Relaxed point defects in ZnGa2SnN4 (I-42m)

Each is one defect in a periodic cell, named by the atoms that it adds and removes. Nearby atoms may have rearranged, and its site needn't be the most stable one. Unless it was free, the lattice is the bulk crystal's, which may come from another functional.

One N vacancy (Ga20N39Sn10Zn10, net moment 0.7 μB), relaxed in r2SCAN:
79
Lattice="-9.215 4.6075 0 -4.6075 -9.215 0 -4.6075 -18.43 9.3246" pbc="T T T"
Zn -9.26 -0.053 0.005
Sn -11.724 -2.48 0.2
N -5.709 -10.337 1.226
N -8.048 -8.09 1.232
N -10.291 -5.823 1.214
N -5.807 -5.67 1.216
N -3.46 -3.452 1.24
N -8.097 -3.446 1.232
N -10.418 -1.183 1.233
N -5.745 -1.139 1.237
N -8.084 1.114 1.233
Ga -9.21 -11.509 2.328
Ga -11.519 -9.226 2.332
Ga -6.89 -9.212 2.321
Ga -9.179 -6.954 2.343
Ga -13.804 -6.921 2.32
Ga -4.671 -6.767 2.32
Ga -11.396 -4.687 2.315
Ga -6.952 -4.56 2.339
Ga -2.296 -4.602 2.32
Ga -9.237 -2.288 2.316
N -8.058 -14.962 3.428
N -10.38 -12.643 3.422
N -5.764 -12.649 3.416
N -12.669 -10.38 3.417
N -8.034 -10.369 3.414
N -10.371 -8.067 3.427
N -5.724 -8.027 3.374
N -12.632 -5.756 3.386
N -8.05 -5.769 3.427
N -10.377 -3.455 3.421
Sn -4.58 -9.2 4.637
Zn -11.509 -16.117 4.661
Zn -6.91 -16.119 4.658
Sn -13.815 -13.825 4.679
Sn -9.223 -13.792 4.68
Zn -11.528 -11.51 4.667
Zn -6.911 -11.516 4.667
Sn -13.818 -9.209 4.661
Sn -9.214 -9.235 4.671
Zn -11.506 -6.928 4.67
N -12.647 -17.272 5.889
N -8.045 -17.26 5.898
N -14.984 -14.99 5.91
N -10.381 -14.977 5.904
N -5.771 -14.979 5.897
N -12.661 -12.657 5.91
N -3.433 -12.671 5.913
N -8.068 -12.636 5.926
N -10.384 -10.384 5.913
N -5.749 -10.366 5.876
Ga -9.207 -20.73 6.981
Ga -16.132 -18.471 7.033
Ga -11.512 -18.443 6.982
Ga -6.918 -18.429 6.985
Ga -13.823 -16.152 6.984
Ga -9.217 -16.122 6.987
Ga -4.593 -16.103 6.997
Ga -11.509 -13.804 7.009
Ga -6.911 -13.81 6.987
Ga -9.263 -11.518 7.048
N -15.025 -21.877 8.141
N -10.352 -21.882 8.072
N -17.281 -19.609 8.127
N -12.681 -19.567 8.083
N -8.067 -19.568 8.08
N -14.96 -17.297 8.087
N -10.349 -17.3 8.068
N -5.75 -17.273 8.083
N -12.67 -14.98 8.081
N -8.077 -14.955 8.068
Zn -13.891 -13.898 9.207
Sn -11.533 -25.32 9.318
Zn -13.835 -23.022 9.305
Zn -9.201 -23.025 9.3
Sn -11.519 -20.731 9.32
Sn -6.907 -20.737 9.318
Zn -9.211 -18.434 9.319
Sn -11.514 -16.163 9.321
